Relaxed crystal structures

Sr16ThHf15O48 (P-1), relaxed in r2SCAN0:
{"group": "P-1", "cell": {"a": 11.616, "b": 11.573, "c": 11.541, "alpha": 60.05, "beta": 89.98, "gamma": 59.88}, "sites": [["Th", "1a", 0, 0, 0], ["Hf", "1b", 0, 0, 0.5], ["Hf", "1c", 0, 0.5, 0], ["Hf", "1d", 0.5, 0, 0], ["Hf", "1e", 0.5, 0.5, 0], ["Hf", "1f", 0.5, 0, 0.5], ["Hf", "1g", 0, 0.5, 0.5], ["Hf", "1h", 0.5, 0.5, 0.5], ["Hf", "2i", 0.2514, 0.0019, 0.2508], ["Hf", "2i", 0.2527, -0.0012, 0.7486], ["Hf", "2i", 0.2529, 0.4969, 0.2529], ["Hf", "2i", 0.251, 0.4997, 0.75], ["Sr", "2i", 0.386, 0.2506, 0.1232], ["Sr", "2i", 0.8875, 0.2578, 0.1248], ["Sr", "2i", 0.3909, 0.2487, 0.623], ["Sr", "2i", 0.8872, 0.2537, 0.6107], ["Sr", "2i", 0.1404, 0.2504, 0.3795], ["Sr", "2i", 0.6383, 0.2476, 0.3782], ["Sr", "2i", 0.1411, 0.2575, 0.8729], ["Sr", "2i", 0.629, 0.2567, 0.8746], ["O", "2i", 0.1222, 0.2523, 0.1621], ["O", "2i", 0.6078, 0.2515, 0.1599], ["O", "2i", 0.1131, 0.2495, 0.659], ["O", "2i", 0.6214, 0.2488, 0.66], ["O", "2i", 0.3684, 0.2486, 0.34], ["O", "2i", 0.8666, 0.2504, 0.3464], ["O", "2i", 0.37, 0.2503, 0.8438], ["O", "2i", 0.8508, 0.2656, 0.8162], ["O", "2i", 0.1601, 0.4566, 0.4113], ["O", "2i", 0.6553, 0.4698, 0.4054], ["O", "2i", 0.1568, 0.467, 0.9063], ["O", "2i", 0.6595, 0.4592, 0.9094], ["O", "2i", 0.4153, 0.453, 0.3838], ["O", "2i", 0.9057, 0.4681, 0.3756], ["O", "2i", 0.4045, 0.4695, 0.8758], ["O", "2i", 0.9086, 0.4595, 0.8806], ["O", "2i", 0.1276, 0.0553, 0.0826], ["O", "2i", 0.6287, 0.0303, 0.0909], ["O", "2i", 0.128, 0.0331, 0.5877], ["O", "2i", 0.6234, 0.0365, 0.5881], ["O", "2i", 0.3809, 0.0319, 0.1296], ["O", "2i", 0.863, 0.0537, 0.1291], ["O", "2i", 0.3741, 0.0386, 0.6222], ["O", "2i", 0.8784, 0.0299, 0.6289]]}

Sr15LaAcHf15O48 (P1), relaxed in r2SCAN0:
{"group": "P1", "cell": {"a": 11.637, "b": 11.584, "c": 11.549, "alpha": 60.05, "beta": 89.96, "gamma": 59.93}, "sites": [["La", "1a", 0.0073, -0.006, 0.003], ["Ac", "1a", 0.637, 0.2488, 0.8782], ["Hf", "1a", 0.0008, 0.0008, 0.4991], ["Hf", "1a", 0.001, 0.4994, 0.0018], ["Hf", "1a", 0.498, -0.0021, 0], ["Hf", "1a", 0.499, 0.501, 0.0013], ["Hf", "1a", 0.4997, 0, 0.5], ["Hf", "1a", 0.0004, 0.4994, 0.4996], ["Hf", "1a", 0.4988, 0.5025, 0.4963], ["Hf", "1a", 0.2507, 0.0031, 0.2499], ["Hf", "1a", 0.7493, 0.9965, 0.7492], ["Hf", "1a", 0.2515, 0.9986, 0.7483], ["Hf", "1a", 0.7487, -0.0003, 0.2533], ["Hf", "1a", 0.2528, 0.4973, 0.2534], ["Hf", "1a", 0.7485, 0.5042, 0.7458], ["Hf", "1a", 0.2497, 0.5005, 0.7492], ["Hf", "1a", 0.7503, 0.4986, 0.2507], ["Sr", "1a", 0.3844, 0.2494, 0.1251], ["Sr", "1a", 0.6139, 0.7491, 0.8766], ["Sr", "1a", 0.8906, 0.2545, 0.1225], ["Sr", "1a", 0.1135, 0.7416, 0.8744], ["Sr", "1a", 0.3919, 0.2472, 0.6226], ["Sr", "1a", 0.6084, 0.7524, 0.3758], ["Sr", "1a", 0.8887, 0.2501, 0.6153], ["Sr", "1a", 0.1147, 0.7446, 0.3903], ["Sr", "1a", 0.1419, 0.25, 0.3808], ["Sr", "1a", 0.8599, 0.75, 0.6209], ["Sr", "1a", 0.6388, 0.2466, 0.3777], ["Sr", "1a", 0.362, 0.7535, 0.6214], ["Sr", "1a", 0.1401, 0.2576, 0.8729], ["Sr", "1a", 0.8581, 0.7447, 0.1262], ["Sr", "1a", 0.3692, 0.7427, 0.1248], ["O", "1a", 0.1258, 0.2541, 0.1638], ["O", "1a", 0.879, 0.7485, 0.8396], ["O", "1a", 0.6033, 0.2523, 0.1581], ["O", "1a", 0.3943, 0.7478, 0.8405], ["O", "1a", 0.1121, 0.2498, 0.6583], ["O", "1a", 0.8885, 0.7504, 0.3409], ["O", "1a", 0.6208, 0.2502, 0.659], ["O", "1a", 0.3785, 0.7516, 0.339], ["O", "1a", 0.3686, 0.2479, 0.3406], ["O", "1a", 0.6313, 0.7518, 0.6604], ["O", "1a", 0.8664, 0.2499, 0.3453], ["O", "1a", 0.1334, 0.7495, 0.6526], ["O", "1a", 0.3736, 0.25, 0.8456], ["O", "1a", 0.6299, 0.7491, 0.1547], ["O", "1a", 0.8437, 0.2707, 0.8139], ["O", "1a", 0.1574, 0.7268, 0.1925], ["O", "1a", 0.1608, 0.4544, 0.4126], ["O", "1a", 0.8397, 0.5451, 0.5879], ["O", "1a", 0.6564, 0.4695, 0.4059], ["O", "1a", 0.3464, 0.5278, 0.5957], ["O", "1a", 0.1566, 0.468, 0.9057], ["O", "1a", 0.8435, 0.5328, 0.0936], ["O", "1a", 0.6585, 0.4566, 0.909], ["O", "1a", 0.3398, 0.5418, 0.0897], ["O", "1a", 0.4188, 0.449, 0.3852], ["O", "1a", 0.5835, 0.546, 0.6174], ["O", "1a", 0.9054, 0.4688, 0.3752], ["O", "1a", 0.0949, 0.5306, 0.625], ["O", "1a", 0.4052, 0.4704, 0.874], ["O", "1a", 0.5954, 0.5295, 0.1251], ["O", "1a", 0.9078, 0.462, 0.8801], ["O", "1a", 0.0904, 0.5443, 0.1178], ["O", "1a", 0.1233, 0.0661, 0.0827], ["O", "1a", 0.8513, 0.9636, 0.9145], ["O", "1a", 0.6289, 0.0272, 0.0917], ["O", "1a", 0.367, 0.9717, 0.9097], ["O", "1a", 0.1295, 0.033, 0.5847], ["O", "1a", 0.8724, 0.9672, 0.411], ["O", "1a", 0.6234, 0.037, 0.587], ["O", "1a", 0.3776, 0.9627, 0.4124], ["O", "1a", 0.3821, 0.0304, 0.1305], ["O", "1a", 0.6129, 0.9722, 0.8659], ["O", "1a", 0.8471, 0.0675, 0.1182], ["O", "1a", 0.1355, 0.9454, 0.8627], ["O", "1a", 0.3746, 0.0381, 0.6224], ["O", "1a", 0.626, 0.9605, 0.3782], ["O", "1a", 0.8792, 0.0284, 0.6293], ["O", "1a", 0.1219, 0.9695, 0.371]]}

Sr16LaHf15O47F (P1), relaxed in r2SCAN0:
{"group": "P1", "cell": {"a": 11.621, "b": 11.596, "c": 11.548, "alpha": 60.08, "beta": 89.98, "gamma": 59.92}, "sites": [["La", "1a", 0.0011, -0.0017, 0.0015], ["F", "1a", 0.1112, 0.2505, 0.662], ["Hf", "1a", 0, 1.0001, 0.4999], ["Hf", "1a", 0.0009, 0.4997, 0.001], ["Hf", "1a", 0.4988, 0.0002, -0.0008], ["Hf", "1a", 0.5018, 0.4954, 0.0025], ["Hf", "1a", 0.4994, 0.0005, 0.4997], ["Hf", "1a", -0.0087, 0.5188, 0.4872], ["Hf", "1a", 0.5008, 0.4986, 0.5006], ["Hf", "1a", 0.2515, 0.0021, 0.2505], ["Hf", "1a", 0.7478, 0.9983, 0.7497], ["Hf", "1a", 0.2626, 0.9796, 0.7539], ["Hf", "1a", 0.7453, 0.0061, 0.2486], ["Hf", "1a", 0.2529, 0.4971, 0.2533], ["Hf", "1a", 0.748, 0.5022, 0.7469], ["Hf", "1a", 0.2516, 0.499, 0.7502], ["Hf", "1a", 0.749, 0.4989, 0.2511], ["Sr", "1a", 0.3844, 0.25, 0.1231], ["Sr", "1a", 0.6377, 0.2515, 0.8781], ["Sr", "1a", 0.6223, 0.7427, 0.8794], ["Sr", "1a", 0.8909, 0.2551, 0.1233], ["Sr", "1a", 0.108, 0.7454, 0.8765], ["Sr", "1a", 0.3934, 0.248, 0.6227], ["Sr", "1a", 0.6063, 0.7535, 0.3765], ["Sr", "1a", 0.8856, 0.2486, 0.6145], ["Sr", "1a", 0.1157, 0.7507, 0.3865], ["Sr", "1a", 0.1412, 0.2505, 0.3782], ["Sr", "1a", 0.8584, 0.7517, 0.6216], ["Sr", "1a", 0.6382, 0.2461, 0.3805], ["Sr", "1a", 0.3632, 0.7484, 0.6179], ["Sr", "1a", 0.1386, 0.2574, 0.8781], ["Sr", "1a", 0.8556, 0.7476, 0.119], ["Sr", "1a", 0.3676, 0.744, 0.1269], ["O", "1a", 0.1263, 0.253, 0.1618], ["O", "1a", 0.8744, 0.7469, 0.8394], ["O", "1a", 0.604, 0.2524, 0.1626], ["O", "1a", 0.3959, 0.7451, 0.8364], ["O", "1a", 0.8873, 0.7535, 0.3343], ["O", "1a", 0.6227, 0.2486, 0.6605], ["O", "1a", 0.3776, 0.7503, 0.3419], ["O", "1a", 0.3693, 0.2481, 0.3386], ["O", "1a", 0.6311, 0.7524, 0.66], ["O", "1a", 0.8652, 0.2499, 0.3458], ["O", "1a", 0.1344, 0.7493, 0.6544], ["O", "1a", 0.3661, 0.2501, 0.8435], ["O", "1a", 0.6305, 0.749, 0.1557], ["O", "1a", 0.8513, 0.2716, 0.8106], ["O", "1a", 0.1558, 0.7269, 0.1912], ["O", "1a", 0.1606, 0.4493, 0.4152], ["O", "1a", 0.8425, 0.5458, 0.5875], ["O", "1a", 0.655, 0.4686, 0.4055], ["O", "1a", 0.345, 0.5308, 0.5948], ["O", "1a", 0.1551, 0.4684, 0.9046], ["O", "1a", 0.846, 0.5304, 0.0972], ["O", "1a", 0.6598, 0.4585, 0.9097], ["O", "1a", 0.3398, 0.5436, 0.0892], ["O", "1a", 0.4173, 0.4484, 0.3874], ["O", "1a", 0.5854, 0.5483, 0.6139], ["O", "1a", 0.9071, 0.4629, 0.382], ["O", "1a", 0.095, 0.5308, 0.622], ["O", "1a", 0.4066, 0.4655, 0.8774], ["O", "1a", 0.5947, 0.5326, 0.1224], ["O", "1a", 0.9076, 0.461, 0.8816], ["O", "1a", 0.0911, 0.5421, 0.1185], ["O", "1a", 0.1273, 0.0597, 0.0849], ["O", "1a", 0.8699, 0.9436, 0.9149], ["O", "1a", 0.6264, 0.0311, 0.0905], ["O", "1a", 0.3678, 0.9719, 0.9059], ["O", "1a", 0.1255, 0.0389, 0.5854], ["O", "1a", 0.874, 0.9644, 0.4125], ["O", "1a", 0.6218, 0.0371, 0.5879], ["O", "1a", 0.3781, 0.9617, 0.4131], ["O", "1a", 0.3825, 0.0292, 0.1308], ["O", "1a", 0.6169, 0.9682, 0.8696], ["O", "1a", 0.8532, 0.0644, 0.1255], ["O", "1a", 0.1355, 0.9508, 0.8613], ["O", "1a", 0.368, 0.0467, 0.6175], ["O", "1a", 0.6271, 0.9596, 0.3793], ["O", "1a", 0.8774, 0.0283, 0.6279], ["O", "1a", 0.123, 0.9704, 0.3729]]}

Sr15AcBiHf15O48 (P1), relaxed in r2SCAN0:
{"group": "P1", "cell": {"a": 11.622, "b": 11.578, "c": 11.545, "alpha": 60.09, "beta": 90.03, "gamma": 59.87}, "sites": [["Bi", "1a", -0.0005, 0.0007, -0.001], ["Ac", "1a", 0.3842, 0.2502, 0.1225], ["Hf", "1a", -0.0004, 0.0004, 0.5002], ["Hf", "1a", -0.0024, 0.5017, -0.0009], ["Hf", "1a", 0.5006, -0.0022, -0.0014], ["Hf", "1a", 0.5008, 0.5017, -0.0009], ["Hf", "1a", 0.501, -0.0025, 0.5034], ["Hf", "1a", -0.0005, 0.4998, 0.4998], ["Hf", "1a", 0.5009, 0.4991, 0.5004], ["Hf", "1a", 0.2511, -0.0015, 0.2519], ["Hf", "1a", 0.7482, 0.9997, 0.7491], ["Hf", "1a", 0.2514, 0.9988, 0.7484], ["Hf", "1a", 0.7505, -0.0007, 0.2525], ["Hf", "1a", 0.2516, 0.499, 0.254], ["Hf", "1a", 0.7475, 0.5024, 0.747], ["Hf", "1a", 0.2499, 0.5021, 0.7467], ["Hf", "1a", 0.7491, 0.4991, 0.2508], ["Sr", "1a", 0.6411, 0.2485, 0.8799], ["Sr", "1a", 0.6144, 0.7483, 0.8782], ["Sr", "1a", 0.8919, 0.2521, 0.1219], ["Sr", "1a", 0.1075, 0.7487, 0.8768], ["Sr", "1a", 0.3901, 0.2488, 0.6243], ["Sr", "1a", 0.6103, 0.75, 0.3766], ["Sr", "1a", 0.8892, 0.2492, 0.6175], ["Sr", "1a", 0.1114, 0.7503, 0.3824], ["Sr", "1a", 0.1394, 0.2506, 0.379], ["Sr", "1a", 0.8605, 0.7487, 0.622], ["Sr", "1a", 0.6392, 0.2479, 0.3792], ["Sr", "1a", 0.361, 0.7534, 0.6203], ["Sr", "1a", 0.1363, 0.2552, 0.872], ["Sr", "1a", 0.8628, 0.7433, 0.1265], ["Sr", "1a", 0.3596, 0.751, 0.1204], ["O", "1a", 0.1321, 0.2519, 0.1602], ["O", "1a", 0.876, 0.748, 0.8383], ["O", "1a", 0.6052, 0.2518, 0.1615], ["O", "1a", 0.3919, 0.7478, 0.8387], ["O", "1a", 0.1136, 0.2499, 0.6579], ["O", "1a", 0.8854, 0.7507, 0.3401], ["O", "1a", 0.6206, 0.2495, 0.6604], ["O", "1a", 0.379, 0.7499, 0.3399], ["O", "1a", 0.3678, 0.2478, 0.3387], ["O", "1a", 0.6326, 0.7519, 0.6609], ["O", "1a", 0.866, 0.2499, 0.3436], ["O", "1a", 0.1345, 0.75, 0.6557], ["O", "1a", 0.3652, 0.2503, 0.8474], ["O", "1a", 0.6339, 0.7492, 0.1554], ["O", "1a", 0.8508, 0.2687, 0.816], ["O", "1a", 0.1511, 0.7314, 0.1839], ["O", "1a", 0.1597, 0.456, 0.4114], ["O", "1a", 0.8401, 0.5448, 0.5887], ["O", "1a", 0.6573, 0.4673, 0.4075], ["O", "1a", 0.3433, 0.5321, 0.5931], ["O", "1a", 0.1561, 0.4699, 0.9054], ["O", "1a", 0.8448, 0.5294, 0.0951], ["O", "1a", 0.6596, 0.4599, 0.9101], ["O", "1a", 0.3405, 0.5346, 0.0907], ["O", "1a", 0.416, 0.4509, 0.3854], ["O", "1a", 0.5841, 0.5487, 0.6151], ["O", "1a", 0.9058, 0.4671, 0.3762], ["O", "1a", 0.0936, 0.5336, 0.6228], ["O", "1a", 0.4071, 0.4611, 0.8813], ["O", "1a", 0.5917, 0.534, 0.124], ["O", "1a", 0.9089, 0.4599, 0.8807], ["O", "1a", 0.0928, 0.5382, 0.1198], ["O", "1a", 0.1279, 0.0557, 0.0851], ["O", "1a", 0.8698, 0.9465, 0.9151], ["O", "1a", 0.6209, 0.0371, 0.0912], ["O", "1a", 0.3721, 0.9682, 0.9091], ["O", "1a", 0.1275, 0.0343, 0.5861], ["O", "1a", 0.8726, 0.9647, 0.414], ["O", "1a", 0.6227, 0.038, 0.5867], ["O", "1a", 0.3773, 0.9638, 0.4114], ["O", "1a", 0.3843, 0.0273, 0.1327], ["O", "1a", 0.6164, 0.9709, 0.8683], ["O", "1a", 0.8585, 0.0559, 0.1285], ["O", "1a", 0.1382, 0.9472, 0.8692], ["O", "1a", 0.374, 0.0392, 0.622], ["O", "1a", 0.6204, 0.9668, 0.3732], ["O", "1a", 0.8771, 0.031, 0.6275], ["O", "1a", 0.122, 0.9702, 0.3716]]}
